Relaxed structures: amorphous As5Te74Se21

A learned potential made each cell by melting and quenching, and DFT then relaxed it at 0 K.

A cell of the glass, with its volume free (As4Se21Te73), relaxed in r2SCAN+rVV10:
98
Lattice="15.016 0 0 0 15.016 0 0 0 15.016" pbc="T T T"
Se 9.304 11.019 0.024
Te 9.424 1.879 0.116
Se 9.669 6.058 0.09
Se 5.313 7.087 0.256
Se 1.97 1.445 0.381
Te 13.166 2.448 0.447
Te 7.418 8.944 0.628
Te 3.882 14.757 0.629
Te 11.182 7.839 1.324
Te 1.295 11.484 1.528
Te 12.115 12.325 1.526
Te 5.412 2.921 1.698
Te 14.137 5.473 1.733
Te 5.742 12.014 1.986
Te 8.577 12.45 2.009
Te 1.779 4.813 2.222
Te 14.509 13.568 2.214
Te 2.947 8.205 2.28
Se 10.82 0.575 2.834
Te 1.59 2.115 2.938
Te 13.324 1.589 3.114
Te 12.594 10.117 3.079
Se 7.427 2.593 3.243
Te 2.921 13.695 3.285
Te 6.877 6.359 3.495
Te 10.647 4.298 3.565
As 13.15 4.871 4.178
Te 10.07 6.99 4.153
Te 5.137 8.607 4.2
Te 1.076 9.176 4.188
Te 8.492 10.724 4.477
Se 4.623 0.168 4.616
Te 6.599 13.479 4.781
Se 12.619 7.16 4.878
As 6.168 3.18 5.24
Te 10.192 14.905 5.184
Te 1.349 5.776 5.504
Te 11.254 10.585 5.557
Te 1.552 12.601 5.698
Se 7.19 5.346 5.853
Te 3.161 10.087 5.895
Te 12.384 13.5 6.003
Te 1.475 3.15 6.164
Se 13.784 0.902 6.325
Se 7.431 1.866 6.778
Te 6.864 9.319 6.936
Te 14.18 10.287 6.926
Te 5.528 11.99 7.098
Te 2.495 14.783 7.124
Te 12.127 2.659 7.189
Te 4.251 6.268 7.476
Te 9.083 7.509 7.918
Te 13.164 7.91 7.946
Te 4.003 3.625 8.072
Te 1.59 6.899 8.104
Se 7.806 12.957 8.109
Te 10.33 1.039 8.637
Te 7.071 3.76 8.728
Te 10.418 9.841 8.776
Te 0.265 14.836 8.767
Te 13.802 4.808 9.256
Te 1.996 10.929 9.273
Se 9.675 4.249 9.48
Te 5.188 0.094 9.58
Te 12.519 12.293 9.683
Te 8.305 11.336 9.953
Te 4.669 11.189 10.094
As 9.006 6.377 10.406
Te 12.162 14.976 10.467
Te 1.896 3.308 10.603
Te 5.495 8.488 10.623
Te 7.631 0.845 10.737
Te 13.138 8.343 10.744
Te 1.531 13.256 10.742
Se 6.767 5.708 10.865
Se 14.674 6.325 11.217
Te 2.913 7.518 11.196
Te 12.798 3.13 11.27
Te 3.796 0.262 11.993
Se 11.807 11.512 12.001
Te 3.669 4.377 12.347
Se 0.042 2.69 12.449
Te 9.371 3.212 12.641
Te 1.424 9.502 12.596
Te 8.302 13.889 12.572
Se 9.984 9.071 12.836
Se 5.022 2.206 13.034
Te 14.39 14.399 12.95
Te 11.493 5.04 13.12
Te 13.928 11.679 13.422
As 8.396 7.554 13.576
Te 12.697 8.31 13.888
Se 12.31 0.344 14.26
Te 2.71 12.491 14.299
Se 7.527 0.255 14.599
Te 5.35 10.609 14.558
Te 0.524 7.902 14.727
Te 6.247 4.768 14.816

A cell of the glass, with its volume free (As6Se21Te75), relaxed in r2SCAN+rVV10:
102
Lattice="15.2233 0 0 0 15.2233 0 0 0 15.2233" pbc="T T T"
As 4.831 0.775 0.018
Te 5.171 13.384 0.098
Te 2.233 13.592 0.337
Se 12.151 1.584 0.535
Te 9.652 2.786 0.476
Te 2.92 3.999 0.561
Te 10.646 6.449 0.561
Se 7.091 4.245 0.733
Te 14.645 14.569 0.95
Se 2.058 11.085 0.96
Te 13.927 7.009 1.142
Te 7.418 9.038 1.104
Te 12.278 13.161 1.512
Se 2.931 7.872 1.588
Te 13.958 4.319 1.723
Se 5.89 1.491 2.015
Se 7.462 11.334 2.483
Se 1.119 4.103 2.584
Te 13.525 10.811 2.594
As 9.866 11.218 2.627
Te 10.219 8.581 2.985
Te 7.989 0.128 3.179
Te 9.683 2.351 3.228
Te 5.098 7.784 3.217
Te 15.053 8.116 3.455
Te 6.106 4.005 3.928
Te 4.416 10.831 3.866
Te 14.008 0.707 4.063
Te 4.234 13.678 4.228
Te 1.451 1.218 4.484
Te 15.036 12.318 4.484
Te 10.549 14.22 4.575
Se 8.081 5.329 4.808
Te 11.969 4.96 4.904
Se 9.953 11.643 5.02
Te 3.243 7.086 5.343
Te 2.287 4.449 5.353
Te 1.483 10.347 5.398
Te 7.087 7.613 5.695
Te 9.625 8.74 5.707
Te 5.452 2.07 5.84
Te 13.743 7.163 5.923
Te 6.426 13.639 5.989
Te 2.162 14.397 6.235
Te 12.935 1.257 6.567
Se 9.335 2.19 6.603
Te 5.791 10.9 6.595
Te 14.026 3.751 6.708
Te 9.594 14.737 7.194
Te 10.436 5.29 7.325
Te 3.478 3.306 7.635
Te 0.059 9.103 7.643
Se 13.015 10.273 7.581
Te 7.418 2.9 8.108
Te 3.97 8.53 8.082
Te 10.12 11.878 8.331
Te 13.57 12.629 8.432
Te 5.138 6.054 8.772
Te 12.268 6.61 8.86
Te 1.153 0.194 9.039
Te 0.732 3.125 9.084
Te 8.725 8.615 9.155
Te 7.452 11.248 9.191
Se 1.047 5.848 9.334
Se 4.701 14.936 9.405
Te 2.775 11.648 9.545
Se 11.2 2.662 9.895
Te 7.343 14.44 9.94
Te 13.879 0.168 10.222
Te 9.086 4.19 10.187
Te 4.675 9.779 10.541
Te 12.925 4.36 10.631
Te 6.923 7.109 10.617
Te 10.295 13.804 10.716
Te 3.418 3.375 11.247
As 2.483 5.856 11.227
Se 14.279 9.56 11.204
Te 13.955 12.173 11.186
Se 10.588 10.301 11.475
Se 2.223 12.671 11.741
Te 3.799 14.838 11.758
Te 1.194 9.144 12.547
Te 6.306 13.384 12.529
Te 10.056 0.747 12.646
Se 12.727 7.379 12.693
As 11.23 12.043 12.98
Te 0.591 5.671 13.149
Te 6.366 1.515 13.165
Se 0.121 3.186 13.168
As 10.706 8.627 13.266
Te 14.369 14.932 13.309
Te 5.196 4.048 13.359
Te 11.627 5.136 13.396
As 12.603 1.693 13.458
Te 8.704 12.285 13.996
Te 5.59 9.804 14.275
Te 3.909 7.633 14.486
Se 1.84 2.102 14.599
Te 7.995 6.349 14.809
Se 11.659 10.212 14.775
Te 0.002 10.245 14.98
Te 9.129 14.837 15.064

A cell of the glass, with its volume free (As4Se21Te73), relaxed in r2SCAN+rVV10:
98
Lattice="15.1247 0 0 0 15.1247 0 0 0 15.1247" pbc="T T T"
Se 8.413 0.414 0.056
Te 12.577 1.794 0.195
Te 1.654 8.148 0.368
Te 1.501 12.08 0.74
Te 10.171 9.372 0.876
Te 6.197 1.201 1.194
Te 13.288 14.335 1.352
Te 14.014 11.132 1.525
Te 14.841 3.035 1.685
Te 10.592 2.768 1.855
Te 2.305 0.183 1.979
Te 5.231 6.037 2.112
Te 8.027 5.636 2.3
Te 11.513 5.426 2.488
Te 4.551 13.626 2.584
Te 7.916 9.076 2.744
Te 11.973 8.622 2.826
Te 1.919 4.691 2.927
Te 15.01 6.929 2.887
Te 3.799 2.308 3.042
Te 4.415 10.219 3.169
Se 6.753 11.287 3.565
As 12.055 14.957 3.636
Se 1.52 8.725 3.689
Te 10.059 13.293 3.78
Te 0.152 11.017 4.028
Te 7.845 0.935 4.083
Te 4.947 7.724 4.296
Se 7.968 5.178 4.824
Se 13.643 3.154 4.883
Te 9.54 8.585 4.981
Te 6.471 3.112 5.12
Se 4.724 14.275 5.072
Te 13.753 13.682 5.215
Te 11.914 5.058 5.285
Te 0.536 0.562 5.429
Te 2.592 5.402 5.658
Te 13.014 9.582 5.849
Te 2.8 12.981 6.137
Te 9.409 14.969 6.324
Te 4.333 10.813 6.872
As 13.542 1.938 6.962
Te 9.725 3.114 7.041
Te 7.471 8.537 6.987
Se 8.336 12.589 7.039
Te 2.229 3.044 7.071
Se 11.484 7.968 7.347
Te 0.068 9.5 7.599
Te 15.008 6.718 7.857
Te 11.614 12.364 8.04
Se 11.942 3.614 8.196
Se 0.029 3.204 8.34
Te 3.838 6.819 8.263
Te 4.304 0.374 8.425
Se 8.471 1.282 8.412
Se 5.183 4.715 8.803
Te 9.526 9 8.859
Te 14.188 12.042 9.285
Te 7.622 12.927 9.412
Te 4.88 11.579 9.536
Te 14.863 14.744 9.477
Te 2.852 13.508 9.834
Te 7.382 5.603 9.885
Te 12.933 6.858 9.867
Te 1.765 6.145 10.163
Se 1.708 10.752 10.189
Se 11.096 0.586 10.44
Te 10.589 13.187 10.419
Te 5.676 1.541 10.536
Se 7.381 9.666 10.766
Se 10.393 3.698 11.175
Te 5.955 7.622 11.188
Te 10.136 6.518 11.536
Te 13.384 0.576 11.61
Te 3.29 2.598 11.595
Te 14.188 5.241 11.745
Se 0.85 9.732 12.14
Te 9.88 9.339 12.309
Te 3.458 5.393 12.413
Te 5.511 13.654 12.703
Te 7.237 3.448 12.93
As 7.985 14.599 12.977
Te 3.03 8.651 13.139
Te 1.38 12.776 13.22
Se 8.82 12.359 13.337
Se 0.907 0.173 13.507
As 9.882 3.331 13.451
Te 12.921 11.922 13.476
Te 12.328 9.186 13.817
Te 5.975 7.553 14.202
Te 3.055 1.367 14.294
Te 10.262 5.828 14.278
Te 14.715 6.424 14.336
Se 7.031 9.88 14.414
Te 1.092 3.965 14.584
Te 5.257 11.768 14.717
Te 10.876 13.208 14.817
Se 5.822 3.502 15.026

A cell of the glass, with its volume free (As6Se21Te75), relaxed in r2SCAN+rVV10:
102
Lattice="15.2042 0 0 0 15.2042 0 0 0 15.2042" pbc="T T T"
Te 9.479 13.024 -0.001
As 12.92 13.112 0.045
Te 5.899 14.437 0.051
Te 0.459 2.967 0.288
Te 14.5 9.557 0.313
Se 7.259 5.051 0.513
Se 0.077 13.627 0.526
Te 3.479 0.258 0.885
Te 7.583 9.152 1.143
Te 11.744 9.446 1.178
Se 4.498 4.34 1.313
Te 14.936 7.066 1.77
Te 11.08 0.241 1.942
Se 7.322 1.681 2.085
Te 1.054 11.268 2.095
Te 13.305 3.148 2.161
Te 9.506 11.586 2.414
Te 5.178 11.217 2.478
Te 11.119 5.169 2.609
Te 5.199 2.202 3.17
Te 6.607 7.385 3.2
Te 3.244 5.338 3.331
Se 1.886 9.048 3.329
Se 14.927 4.596 3.425
Te 3.217 13.021 3.351
Te 0.541 0.379 3.663
Te 7.305 12.626 3.727
Te 12.559 8.829 4.113
Te 12.991 14.915 4.113
Te 13.229 11.753 4.213
Te 9.184 6.535 4.522
Te 9.379 2.317 4.717
Te 5.136 9.024 5.03
Te 5.329 4.661 5.064
Se 5.841 0.474 5.159
Te 10.007 9.364 5.162
Te 10.03 14.494 5.184
Te 11.9 5.544 5.379
Te 0.338 2.491 5.507
As 0.815 8.858 5.494
Se 1.471 6.583 5.721
Te 11.258 11.936 6.179
Te 3.618 0.512 6.454
Te 11.442 2.895 6.546
Te 2.41 12.417 6.459
As 7.386 2.695 6.581
Se 2.547 9.827 6.946
Te 5.594 12.139 6.905
Se 6.358 7.919 7.041
Te 13.724 14.184 7.283
Te 14.774 5.233 7.365
Se 8.17 12.283 7.485
Se 8.317 4.697 7.707
Te 11.113 0.041 7.888
Te 0.41 0.928 7.922
Se 2.866 3.127 8.065
Se 8.219 1.205 8.346
Te 9.815 8.528 8.253
Te 12.493 9.135 8.46
Te 5.053 14.358 8.668
Te 3.337 6.999 8.906
Te 5.674 9.469 9.004
As 9.385 3.21 9.245
Te 5.103 3.498 9.233
Te 2.016 12.912 9.25
Te 13.408 3.428 9.253
Te 14.664 11.7 9.335
Te 1.496 5.044 9.44
As 8.242 11.386 9.716
Se 10.461 12.266 10.329
Te 11.544 5.223 10.38
Te 6.748 7.336 10.544
Se 11.759 0.687 10.592
Te 13.265 7.381 10.701
Te 0.535 9.556 10.828
Te 4.967 1.342 11
Se 7.819 3.929 11.029
Te 9.328 8.13 11.048
Te 6.701 13.213 10.977
Te 9.762 14.504 11.422
Te 2.357 1.637 11.839
Te 3.05 7.623 11.783
Te 4.182 11.976 11.762
Te 14.174 14.955 12.123
Te 12.989 12.406 12.708
Te 8.022 2.235 12.951
Te 14.543 3.13 13.016
Te 4.28 5.45 13.005
Te 1.426 11.154 12.977
Te 14.905 5.951 13.09
Te 11.296 9.801 13.504
Te 8.723 10.859 13.63
Se 1.081 14.502 13.699
As 6.661 6.448 13.792
Te 10.408 2.934 14.068
Te 3.352 2.576 14.389
Te 2.272 8.987 14.453
Te 5.014 11.913 14.493
Se 5.628 8.34 14.841
Se 12.457 0.251 14.924
Te 9.729 5.493 14.961
Se 13.344 6.205 15.104

A cell of the glass, with its volume free (As4Se21Te73), relaxed in r2SCAN+rVV10:
98
Lattice="15.0897 0 0 0 15.0897 0 0 0 15.0897" pbc="T T T"
Te 5.208 1.934 0.384
Te 11.848 2.74 0.362
Te 4.671 9.091 0.544
Te 13.091 10.082 0.484
Te 2.524 4.365 0.761
Te 6.782 5.687 0.811
Te 11.309 14.22 0.907
Te 7.527 0.545 0.989
Te 11.673 7.033 1.278
Te 0.519 2.597 1.424
Te 9.793 12.032 1.715
Se 8.729 4.801 2.1
Te 2.424 8.937 2.092
Te 7.143 9.566 2.093
Te 6.106 13.482 2.166
Te 13.714 14.159 2.356
Te 14.268 6.677 2.54
Te 1.944 13.273 3.199
Te 2.616 6.5 3.466
Te 9.996 8.898 3.454
Te 13.965 10.975 3.456
Se 11.533 3.999 3.635
Se 8.251 12.972 3.578
Te 5.226 3.371 3.722
Te 3.547 0.309 3.961
Te 6.224 7.378 4.134
Te 7.361 1.596 4.191
Te 10.948 1.592 4.323
Te 8.82 6.49 4.261
Se 13.271 0.637 4.513
Te 14.278 8.407 4.634
Te 4.979 11.304 4.878
Te 2.286 11.686 5.444
Se 1.688 1.067 5.57
Se 3.067 7.97 5.581
Te 13.146 4.635 5.671
Te 5.875 5.061 5.82
Te 10.652 11.377 5.808
Se 2.15 4.439 6.11
Te 14.156 12.167 6.107
Te 6.043 13.512 6.13
Te 11.711 6.596 6.816
Te 8.284 10.167 6.847
Te 7.428 1.802 6.937
Se 10.518 13.671 6.881
Te 9.2 3.925 7.182
As 3.206 6.254 7.275
Se 14.723 10.061 7.462
Se 14.085 0.595 7.571
Te 3.071 2.065 7.585
Te 11.472 2.283 7.593
Te 0.161 4.563 8.158
Te 7.221 12.279 8.345
Te 6.479 7.337 8.453
Se 1.156 6.861 8.62
Se 3.99 10.547 8.587
Te 12.306 13.536 8.804
Te 3.167 14.628 9.011
Te 1.467 10.728 9.171
Te 8.531 8.853 9.501
Se 5.937 14.803 9.487
As 4.295 8.357 9.559
Te 0.351 0.717 9.695
Se 4.303 3.398 9.896
Te 12.245 7.358 9.889
Te 11.399 11.09 9.928
Te 9.569 0.829 10.216
Te 7.475 3.345 10.307
Te 11.836 2.767 10.363
Te 13.702 5.072 10.575
Se 9.402 5.063 10.721
Te 14.35 13.961 11.479
Se 5.115 8.824 11.793
Te 2.857 2.982 11.909
As 5.814 14.506 11.857
Te 8.236 6.963 11.988
Se 14.688 10.319 12.038
Te 3.193 14.937 11.983
Te 2.237 5.977 12.066
Se 5.611 12.101 12.055
Te 5.104 6.312 12.257
Te 10.964 12.194 12.409
Te 11.694 8.117 12.583
Te 2.076 10.198 12.607
Se 6.674 2.957 12.678
Te 9.373 0.242 12.895
Se 9.091 10.546 13.117
Te 12.974 1.183 13.339
As 14.082 8.589 13.54
Te 9.091 2.836 13.95
Te 7.17 11.918 14.077
Te 12.055 5.293 14.184
Te 0.538 0.92 14.315
Se 1.455 6.267 14.504
Te 14.45 12.488 14.82
Te 8.095 7.956 14.978
Te 3.709 14.717 14.96
Te 2.014 11.669 15.08

A cell of the glass, with its volume free (As6Se21Te75), relaxed in r2SCAN+rVV10:
102
Lattice="15.1637 0 0 0 15.1637 0 0 0 15.1637" pbc="T T T"
Te 3.807 14.375 0.088
Te 4.862 2.81 0.194
As 4.376 11.78 0.181
Te 1.042 5.079 0.401
Se 12.103 10.602 0.391
Se 6.804 11.685 0.413
Te 6.527 8.467 0.843
Se 9.675 4.737 0.882
Te 10.755 2.062 0.993
Te 9.273 8.125 0.957
Te 12.477 6.214 1.127
Se 3.23 8.493 1.104
Se 6.008 6.029 1.589
Se 14.655 7.587 1.726
Te 1.367 10.449 1.775
Te 11.799 14.56 1.779
Se 14.635 1.59 2.072
As 8.16 14.512 2.06
Te 10.715 11.77 2.251
As 1.092 14.966 2.269
Se 8.597 1.682 2.391
Te 2.489 4.685 2.787
Te 3.816 11.529 2.782
Te 5.443 2.371 2.935
Te 5.577 14.772 2.881
Te 14.829 12.76 3.084
Se 13.634 9.029 3.363
Te 9.524 4.742 3.486
Te 9.598 9.217 3.505
Te 6.854 11.341 3.744
Te 6.937 5.885 3.921
Te 11.789 7.168 3.915
Se 2.159 0.38 4.339
Te 1.64 6.788 4.336
Te 8.842 13.354 4.391
Se 12.298 2.379 4.531
Te 4.218 8.09 4.516
Te 11.629 14.975 4.561
Te 14.103 5.135 4.668
As 0.878 2.322 5.174
Te 0.713 12.709 5.713
Te 11.961 10.625 6.01
Te 0.749 9.983 6.122
Se 2.866 3.284 6.188
Te 5.148 13.885 6.177
Te 3.566 10.025 6.423
Te 8.33 1.409 6.5
Te 5.524 1.466 6.471
Te 6.956 10.574 6.642
Te 8.818 4.448 6.703
Te 11.489 3.1 6.865
Se 14.81 1.284 6.97
Te 9.664 7.323 7.123
Te 6.764 7.672 7.121
Se 12.562 8.357 7.05
Te 13.788 5.277 7.419
Te 5.954 4.781 7.563
Te 12.952 12.444 7.945
Te 1.046 6.66 7.97
Se 8.97 13.262 8.287
Te 1.455 0.128 8.365
Se 4.21 13.12 8.444
Te 2.384 4.254 8.65
Te 8.409 0.556 9.202
Te 6.811 9.83 9.486
Te 14.753 10.193 9.655
Te 10.778 12.218 9.695
Te 12.605 1.082 9.879
Te 4.074 8.961 9.901
Te 4.328 1.877 9.956
Te 6.812 3.368 9.975
Te 10.251 4.216 10.007
Te 12.252 8.515 10.002
Te 9.62 6.923 10.182
Te 6.003 12.663 10.307
Te 14.683 14.564 10.376
Te 1.134 8.127 10.917
Te 14.303 3.066 11.14
Te 5.815 6.119 11.429
Te 1.663 4.861 11.654
Se 4.095 12.155 11.843
Se 14.692 11.486 11.958
Te 9.7 15.038 11.998
Te 3.047 2.547 12.289
Te 12.179 4.525 12.383
Te 5.061 8.66 12.508
Te 8.398 2.441 12.728
Te 12.309 8.693 12.844
Se 8.973 10.277 12.957
Te 9.798 6.603 13.192
Te 2.04 13.614 13.203
Te 1.034 9.633 13.275
As 11.24 11.075 13.289
As 7.663 12.269 13.332
Te 7.303 5.206 13.58
Te 13.091 14.89 13.79
Se 13.9 5.893 13.915
Te 6.261 0.919 13.956
Te 2.732 7.091 14.195
Se 9.396 13.692 14.194
Te 14.63 1.888 14.65
Te 14.878 12.934 14.7
